Relaxed structures: amorphous Al52La36Zr12 oxide

A learned potential made each cell by melting and quenching, and DFT then relaxed it at 0 K.

A cell of the glass, with its volume free (Al20La14O61Zr5), relaxed in r2SCAN+rVV10:
100
Lattice="11.0275 0 0 0 11.0275 0 0 0 11.0275" pbc="T T T"
La 5.216 2.63 0.02
Al 10.225 5.804 0.014
Al 5.06 5.766 0.143
O 0.903 5.472 0.164
La 1.86 7.622 0.215
Al 1.946 4.112 0.345
O 3.648 4.536 0.305
O 3.756 9.473 0.264
O 6.526 6.779 0.532
O 8.297 9.076 0.775
O 10.79 9.508 0.76
O 10.059 2.066 0.99
O 6.234 1.032 1.367
La 2.323 10.836 1.429
O 5.945 4.504 1.504
La 5.95 8.762 1.458
Zr 7.847 5.526 1.607
O 9.79 6.155 1.711
O 1.436 3.54 1.95
Al 9.524 9.512 2.011
O 4.274 6.966 2.263
O 3.544 1.802 2.351
O 1.824 8.639 2.428
O 8.977 0.054 2.501
Al 10.113 1.366 2.565
O 0.642 0.587 2.907
O 4.292 9.776 2.887
Al 2.587 3.034 3.148
O 7.01 6.753 3.071
Al 3.395 8.274 3.105
O 8.467 4.394 3.272
La 10.794 4.678 3.339
Zr 5.202 5.309 3.315
O 9.498 8.578 3.507
La 5.307 0.742 3.563
O 3.444 4.43 3.741
O 6.851 9.378 3.817
O 9.742 2.239 4.031
Al 7.9 7.945 4
O 6.195 3.799 4.387
O 0.869 6.311 4.385
Al 1.197 0.855 4.54
O 1.485 2.636 4.615
La 0.65 8.515 4.705
O 3.231 7.928 4.779
O 2.78 0.207 4.854
O 7.122 1.37 4.896
Zr 8.11 3.126 4.966
La 8.827 10.78 5.12
O 5.188 5.929 5.258
O 0.121 0.04 5.607
La 2.743 5.788 5.714
O 7.778 7.551 5.669
La 5.474 8.365 5.805
O 10.65 4.285 6.014
Al 5.721 4.341 6.084
Al 0.929 3.11 6.281
O 4.966 2.679 6.497
Al 2.948 10.585 6.46
O 9.99 8.902 6.616
O 1.833 9.163 6.695
O 8.819 1.755 6.796
O 7.356 4.121 6.777
O 7.389 10.001 6.823
O 4.651 10.329 6.767
O 2.341 3.784 6.996
Al 10.381 5.415 7.439
O 0.817 6.458 7.409
La 6.467 1.054 7.492
O 4.664 4.947 7.509
Zr 8.318 8.255 7.543
O 0.566 2.001 7.631
O 3.569 7.312 7.593
Al 3.88 3.374 7.669
Al 1.885 7.785 7.835
O 8.879 6.261 7.929
O 2.504 0.342 7.962
Al 9.876 2.346 8.043
O 6.152 7.649 8.088
La 0.15 10.41 8.074
O 9.838 4.026 8.502
Al 4.9 6.41 8.56
Zr 7.749 4.564 8.89
Al 2.054 1.725 9.007
O 3.713 2.431 9.126
La 4.347 9.47 9.142
O 9.085 9.518 9.183
O 1.702 8.732 9.272
O 9.874 1.302 9.46
O 7.223 2.642 9.467
O 6.069 11.014 9.628
O 5.92 5.12 9.665
O 1.27 3.032 10.137
O 4.139 6.948 10.135
O 10.409 7.285 10.212
O 1.344 0.62 10.332
Al 9.637 8.739 10.632
Al 0.052 1.833 10.655
O 8.684 4.967 10.743
La 7.994 0.533 10.878

A cell of the glass, with its volume free (Al20La14O59Zr4), relaxed in r2SCAN+rVV10:
97
Lattice="11.1599 0 0 0 11.1599 0 0 0 11.1599" pbc="T T T"
Al 7.855 0.888 0.002
O 3.279 6.067 0.078
O 4.524 9.869 0.278
Al 10.707 10.76 0.345
O 6.29 4.658 0.505
O 10.442 3.068 0.554
O 7.429 10.538 0.827
O 7.512 7.802 0.924
Al 2.702 4.523 0.981
La 5.319 2.717 1.236
La 1.782 7.65 1.212
O 7.899 2.011 1.433
La 5.529 6.557 1.438
O 0.827 9.776 1.425
O 3.337 0.766 1.547
O 1.211 5.43 1.541
O 10.063 0.036 1.98
O 1.723 3.132 2.086
O 4.081 4.61 2.136
O 9.141 4.962 2.103
Zr 10.98 4.044 2.173
O 3.821 8.146 2.265
La 5.209 10.34 2.427
Al 8.928 1.269 2.636
Al 2.364 1.639 2.731
La 8.511 8.862 2.895
Al 0.247 10.494 2.96
O 5.398 1.429 3.346
O 9.974 2.453 3.425
O 6.729 5.775 3.504
O 8.047 0.134 3.624
O 1.262 0.57 3.551
Al 8.451 5.519 3.631
O 6.379 8.434 3.576
O 1.786 7.324 3.712
La 2.703 4.799 3.951
Al 3.365 8.058 3.972
O 9.239 7.001 4.135
O 3.006 2.415 4.209
O 0.041 4.721 4.175
O 10.692 9.59 4.302
O 3.539 9.706 4.539
Al 6.083 7.004 4.593
O 4.321 6.761 4.72
Al 4.639 2.077 4.787
Al 10.161 3.439 4.863
O 8.541 4.247 5.02
Al 7.507 0.279 5.251
O 5.351 3.625 5.321
La 0.358 6.913 5.475
O 6.119 10.428 5.492
Al 7.065 3.517 5.848
Al 4.446 10.404 5.843
La 1.549 0.882 5.926
Al 10.141 9.761 6.004
O 4.147 0.947 6.095
O 7.262 1.798 6.064
O 0.007 2.79 6.082
O 2.31 5.003 6.106
O 8.567 10.409 6.18
O 6.59 6.902 6.275
O 9.969 8.152 6.811
Al 1.145 3.939 6.944
O 0.149 10.567 7.021
La 4.617 5.259 7.118
O 1.776 8.119 7.133
O 2.148 2.519 7.327
La 6.92 9.04 7.324
O 7.047 4.304 7.411
O 11.092 5.221 7.383
O 4.411 9.556 7.368
La 8.634 5.94 7.58
Al 3.172 8.581 8.112
La 5.898 1.393 8.312
O 4.618 3.332 8.441
O 3.893 7.057 8.641
O 2.257 4.796 8.735
La 0.152 8.813 8.707
O 7.893 7.712 9.007
Zr 2.858 2.809 9.191
Al 0.212 5.064 9.19
O 7.126 10.427 9.216
O 0.491 3.215 9.392
O 3.749 0.932 9.486
O 9.644 5.253 9.585
Al 2.674 6.243 9.605
O 2.358 9.313 9.579
O 0.942 6.658 9.852
O 6.793 2.008 10.308
Al 10.959 1.995 10.441
O 9.549 0.863 10.555
Zr 7.927 9.043 10.556
O 0.885 0.604 10.75
O 9.95 9.334 10.742
Zr 3.002 10.883 10.863
O 3.259 3.262 11.099
La 8.337 4.114 11.09

A cell of the glass, with its volume free (Al20La14O61Zr5), relaxed in r2SCAN+rVV10:
100
Lattice="11.0955 0 0 0 11.0955 0 0 0 11.0955" pbc="T T T"
O 0.244 0.623 0.261
Zr 6.663 10.621 0.425
O 4.716 11.069 0.425
O 8.793 10.612 0.548
O 6.914 3.654 0.777
O 5.996 6.654 0.89
Al 5.7 4.932 0.981
Al 3.503 1.025 1.243
Al 2.223 9.09 1.255
O 0.385 9.135 1.468
O 1.876 2.135 1.623
O 2.012 5.271 1.593
O 7.158 1.202 1.721
La 10.866 4.605 1.834
O 6.493 9.197 1.878
O 2.6 10.697 1.858
Zr 7.717 7.439 2.094
O 9.721 2.362 2.168
Al 6.173 2.744 2.193
O 9.006 5.907 2.241
O 4.576 1.913 2.349
O 2.991 8.049 2.44
O 5.257 4.403 2.615
La 0.37 0.571 2.744
Al 2.171 6.564 2.742
Al 8.368 1.583 2.983
Al 10.805 8.454 3.013
O 9.049 8.735 3.131
La 2.956 3.521 3.162
O 0.489 6.905 3.232
La 4.719 9.411 3.536
O 6.914 6.798 3.744
O 7.213 2.711 3.756
O 9.162 0.33 3.865
O 0.131 4.103 4.138
O 2.846 5.742 4.133
O 0.337 9.592 4.197
Al 8.288 9.961 4.3
O 6.594 10.519 4.446
La 8.575 5.027 4.542
O 3.8 0.111 4.698
O 1.403 1.796 4.661
La 5.193 5.674 4.802
La 5.681 1.398 5.335
O 4.33 3.457 5.292
Al 0.155 2.896 5.509
Al 2.528 0.815 5.641
La 0.952 6.005 5.6
O 4.972 8.031 5.616
O 9.809 6.65 5.692
O 2.173 8.065 5.764
Al 0.984 9.311 5.762
O 8.39 9.238 5.894
O 9.673 3.714 6.197
O 6.956 5.113 6.25
O 1.554 10.754 6.502
O 10.479 1.462 6.551
O 1.335 3.808 6.589
Al 3.599 7.601 6.631
Al 9.371 8.033 6.637
O 3.639 5.821 6.891
O 3.261 1.666 6.971
O 7.329 1.947 7.095
Al 9.036 2.351 7.133
Zr 3.311 3.637 7.083
O 10.972 8.728 7.065
La 6.381 8.963 7.389
O 5.503 0.006 7.73
Zr 0.303 0.396 8.07
O 8.417 7.717 8.086
O 3.917 8.4 8.139
La 7.242 4.772 8.403
O 1.304 6.649 8.429
Al 6.277 1.413 8.455
Al 0.696 8.273 8.633
O 5.19 2.876 8.663
O 9.133 2.947 8.776
La 0.109 4.29 8.814
O 2.753 4.115 9.027
O 1.002 1.874 9.089
O 1.235 9.905 9.123
O 9.793 10.997 9.102
O 5.932 6.559 9.192
O 9.288 5.513 9.472
La 3.697 10.319 9.459
Al 9.109 7.214 9.636
La 3.416 6.457 9.669
O 10.569 8.122 9.885
O 6.992 0.984 9.967
Al 3.973 3.208 9.955
O 6.019 9.225 10.003
Al 6.408 7.586 10.525
O 3.137 1.804 10.653
O 2.823 8.512 10.809
Zr 10.415 10.017 10.786
Al 1.27 2.037 10.924
La 8.88 2.02 10.938
O 0.12 3.427 10.936
O 4.461 4.557 10.919
O 8.118 7.719 10.978

A cell of the glass, with its volume free (Al20La14O61Zr5), relaxed in r2SCAN+rVV10:
100
Lattice="11.0627 0 0 0 11.0627 0 0 0 11.0627" pbc="T T T"
O 4.502 7.561 0.095
O 8.043 10.544 0.094
Al 6.056 2.471 0.198
Al 9.443 9.536 0.176
Zr 0.715 3.605 0.361
O 9.743 2.373 0.599
O 6.154 4.172 0.585
O 1.287 8.22 0.605
O 9.301 7.953 0.971
O 10.961 5.219 1.1
O 10.605 10.435 1.198
O 2.575 3.864 1.376
O 5.53 9.778 1.377
Al 10.429 1.062 1.633
O 6.777 1.72 1.613
Al 5.105 8.094 1.703
O 0.881 1.944 1.824
La 3.182 1.316 1.897
O 8.482 4.896 1.899
Al 0.707 9.238 1.885
O 2.148 10.294 2.024
O 6.647 7.333 2.075
Zr 8.352 2.934 2.331
Al 8.278 7.976 2.377
O 9.472 1.349 3.067
Al 2.788 4.205 3.11
Zr 10.313 5.545 3.055
O 4 8.044 3.063
La 6.52 0.077 3.256
O 4.138 5.288 3.332
O 8.274 9.483 3.267
O 0.33 8.58 3.491
O 8.848 6.841 3.576
La 6.743 5.541 3.734
O 4.251 0.242 3.825
O 7.061 3.251 3.829
O 9.733 3.871 3.834
O 1.299 4.794 3.815
O 2.856 2.626 3.873
Al 3.841 6.755 4.244
La 2.578 9.654 4.327
La 0.377 2.447 4.524
Al 8.419 9.329 4.999
O 10.883 6.212 5.133
Al 10.867 7.946 5.097
O 2.379 7.029 5.189
O 1.187 0.407 5.289
O 5.246 6.889 5.319
O 6.773 1.162 5.365
O 6.759 9.43 5.495
Al 7.119 3.037 5.612
Al 1.406 5.458 5.608
La 4.017 1.633 5.849
O 9.354 10.733 5.778
O 9.292 8.148 5.904
O 7.423 4.876 5.956
O 5.447 3.269 6.147
Al 5.519 8.439 6.219
O 0.758 9.007 6.203
O 3.873 9.103 6.335
Al 8.099 0.776 6.418
O 0.487 3.949 6.442
O 2.946 4.783 6.447
Al 0.055 10.653 6.373
O 8.579 2.47 6.632
La 9.437 5.088 7.057
La 5.24 5.215 7.264
Zr 2.44 7.854 7.351
O 1.123 6.239 7.603
O 2.341 2.097 7.712
O 6.188 7.866 7.732
O 10.972 0.429 7.9
O 7.623 0.12 7.975
O 4.762 1.177 8.075
Zr 1.866 4.171 8.101
La 8.406 8.749 8.179
O 3.861 7.141 8.571
Al 1.195 1.231 8.732
O 9.249 6.692 8.768
Al 6.143 0.532 8.863
O 3.766 3.782 8.946
O 1.722 8.814 8.897
Al 3.691 1.952 9.235
O 8.866 4.11 9.21
La 9.1 1.936 9.292
Al 5.492 7.502 9.39
O 0.493 2.678 9.508
O 5.918 5.761 9.474
O 10.059 9.182 9.678
O 5.427 10.248 9.742
O 6.821 1.854 9.826
O 2.423 0.717 9.892
La 0.226 7.115 9.957
O 1.612 4.961 10.051
O 6.971 8.14 10.247
La 2.984 9.526 10.61
La 7.916 5.69 10.69
La 4.076 5.068 10.921
O 4.364 2.092 10.951
Al 6.542 9.71 10.976

A cell of the glass, with its volume free (Al20La14O59Zr4), relaxed in r2SCAN+rVV10:
97
Lattice="10.8361 0 0 0 10.8361 0 0 0 10.8361" pbc="T T T"
O 1.333 10.624 0.065
La 8.347 7.919 0.32
Zr 1.311 8.559 0.345
O 6.751 9.632 0.494
O 9.552 6.006 0.588
Zr 4.798 8.739 0.621
La 3.286 1.452 0.737
La 3.544 5.309 0.689
Al 9.428 2.179 1.269
O 7.687 2.429 1.286
Al 6.079 3.051 1.298
O 10.359 8.597 1.319
O 1.664 6.786 1.354
O 10.65 3.248 2.023
O 2.786 3.52 1.973
O 5.814 4.648 2.003
O 4.168 7.213 2.049
O 9.351 0.659 2.134
O 2.385 9.207 2.092
O 5.2 1.874 2.363
La 7.073 0.233 2.481
La 10.716 5.777 2.524
O 5.141 9.533 2.6
O 1.755 1.141 2.827
Al 1.37 2.867 2.833
O 6.875 7.464 2.757
Al 2.499 7.47 2.905
La 0.089 10.187 2.984
Al 6.788 5.574 3.14
Al 5.206 7.872 3.41
O 2.254 5.779 3.583
O 8.515 6.026 3.675
O 0.81 7.907 3.811
La 3.522 10.625 3.915
La 4.62 3.632 4.168
O 5.441 6.136 4.293
O 8.778 9.171 4.26
O 7.073 4.087 4.355
Al 7.823 7.705 4.384
O 3.543 8.089 4.388
O 1.382 3.468 4.496
O 6.477 0.579 4.689
O 3.435 1.792 5.119
Al 1.886 5.04 5.127
O 6.116 8.477 5.085
O 9.804 0.685 5.326
Al 8.281 5.1 5.264
O 1.643 10.2 5.314
O 9.748 4.165 5.487
Zr 1.225 8.221 5.693
Al 9.154 9.962 5.793
Al 6.244 10.099 5.832
O 3.481 5.15 5.924
O 8.243 6.852 5.949
La 7.91 2.22 6.009
Zr 4.485 6.869 5.99
La 0.989 1.558 6.112
O 0.918 6.176 6.09
Al 4.339 1.555 6.583
O 5.552 2.786 6.553
O 4.767 10.675 6.631
O 10.333 8.962 6.702
O 7.72 10.269 6.777
O 7.696 4.654 7.021
O 2.912 7.954 6.95
Al 10.464 4.245 7.087
O 1.348 3.816 7.359
O 9.883 2.641 7.646
Al 8.398 6.199 7.589
O 5.311 6.276 7.723
O 3.181 1.72 7.879
O 10.019 5.643 8.162
O 0.54 0.146 8.297
La 1.88 6.18 8.402
Al 10.468 9.44 8.436
O 7.408 1.949 8.496
O 5.475 8.937 8.524
La 3.24 9.849 8.513
La 5.878 3.964 8.583
Al 2.409 3.153 8.654
O 7.704 7.055 8.9
Al 5.971 7.339 8.934
Al 8.934 2.554 9.118
O 3.481 4.483 9.078
O 0.766 8.298 9.142
La 6.981 10.591 9.162
O 9.037 9.575 9.405
O 8.646 4.073 9.836
Al 0.546 0.963 9.873
O 1.712 2.262 9.976
Al 10.027 5.126 9.998
O 0.929 5.017 10.077
O 3.179 8.055 10.221
O 9.824 1.658 10.384
O 4.359 10.546 10.464
O 5.684 7.048 10.64
O 5.107 3.059 10.688

A cell of the glass, with its volume free (Al20La14O61Zr5), relaxed in r2SCAN+rVV10:
100
Lattice="11.0961 0 0 0 11.0961 0 0 0 11.0961" pbc="T T T"
O 4.308 6.845 0.212
Al 6.716 9.291 0.167
O 8.174 10.246 0.159
La 2.724 2.423 0.723
O 9.694 1.718 0.942
Al 3.163 5.642 0.892
La 7.344 1.315 1.032
Zr 8.083 4.961 1.09
O 5.283 2.489 1.221
O 2.171 0.13 1.262
O 10.688 9.27 1.41
La 3.716 9.279 1.499
O 10.419 4.909 1.627
O 2.053 6.712 1.709
O 8.496 6.778 1.794
O 6.311 9.023 1.887
O 3.512 4.371 2.04
O 6.211 5.316 1.96
Al 5.22 3.921 2.219
O 8.058 3.345 2.402
La 10.7 7.352 2.46
O 1.244 2.606 2.569
Zr 10.352 2.932 2.569
O 1.905 8.8 3.212
O 4.737 10.778 3.17
La 0.834 10.874 3.297
O 7.436 0.333 3.417
La 6.796 6.973 3.422
Al 2.583 7.153 3.36
Al 6.346 10.053 3.366
O 4.272 7.568 3.517
O 9.897 1.286 3.707
O 5.187 3.705 3.95
O 8.975 9.263 3.932
O 10.342 3.902 4.349
O 2.51 1.023 4.399
La 2.928 3.415 4.449
O 2.095 5.84 4.434
Al 8.977 10.993 4.48
Al 4.069 0.297 4.669
La 7.091 2.589 4.707
O 6.266 8.869 4.688
O 8.777 6.479 4.897
O 11.054 7.808 5.086
Al 4.593 8.233 5.166
Al 9.339 8.155 5.232
O 4.929 1.577 5.497
Al 9.628 5.025 5.52
O 10.632 10.844 5.49
O 4.249 10.003 5.72
O 8.229 0.8 5.905
O 2.861 8.045 6.014
Zr 1.263 6.693 6.127
O 5.269 6.81 6.104
La 10.543 2.083 6.157
O 8.463 3.888 6.184
O 0.027 5.115 6.536
O 8.824 8.812 6.753
O 4.34 3.884 6.907
Al 3.191 9.464 6.974
O 1.81 2.247 7.126
Al 4.918 2.242 7.111
Al 4.446 5.629 7.192
O 6.605 2.366 7.506
O 2.7 5.867 7.522
O 1.933 10.524 7.47
La 10.773 9.781 7.621
La 6.951 7.922 7.755
Zr 7.741 0.746 7.903
O 0.544 7.554 7.963
Al 2.462 0.955 8.106
O 9.745 0.68 8.157
O 4.269 0.93 8.216
O 8.756 6.349 8.27
O 6.577 10.305 8.312
O 10.3 3.145 8.382
O 4.118 9.086 8.414
La 1.386 4.081 8.52
La 7.954 4.194 8.601
O 5.285 6.119 8.654
Al 10.217 7.007 8.985
Al 4.982 10.489 9.062
La 2.537 7.288 9.514
O 8.006 1.766 9.742
O 9.833 8.537 9.718
O 2.106 1.056 9.802
Zr 10.078 1.845 10.019
O 0.123 5.942 9.989
O 6.635 7.92 10.199
Al 5.736 6.413 10.337
O 10.904 10.948 10.355
O 2.673 4.851 10.506
O 9.191 4.052 10.632
O 6.833 5.083 10.568
O 2.242 9.219 10.592
O 0.589 3.141 10.711
O 5.327 10.387 10.794
Al 1.509 10.777 10.782
Al 10.809 4.625 11.049
Al 9.824 9.674 11.049
